Relaxed crystal structures

VO(OH)2 (Pmc21), relaxed in r2SCAN+rVV10:
{"group": "Pmc2_1", "cell": {"a": 2.987, "b": 8.729, "c": 3.813}, "sites": [["V", "2a", 0, 0.2503, 0.07], ["O", "2a", 0, 0.2522, 0.4974], ["O", "2b", 0.5, 0.1001, -0.0007], ["O", "2b", 0.5, 0.399, 0.0013], ["H", "2b", 0.5, 0.0174, 0.182], ["H", "2b", 0.5, 0.4689, 0.7939]]}
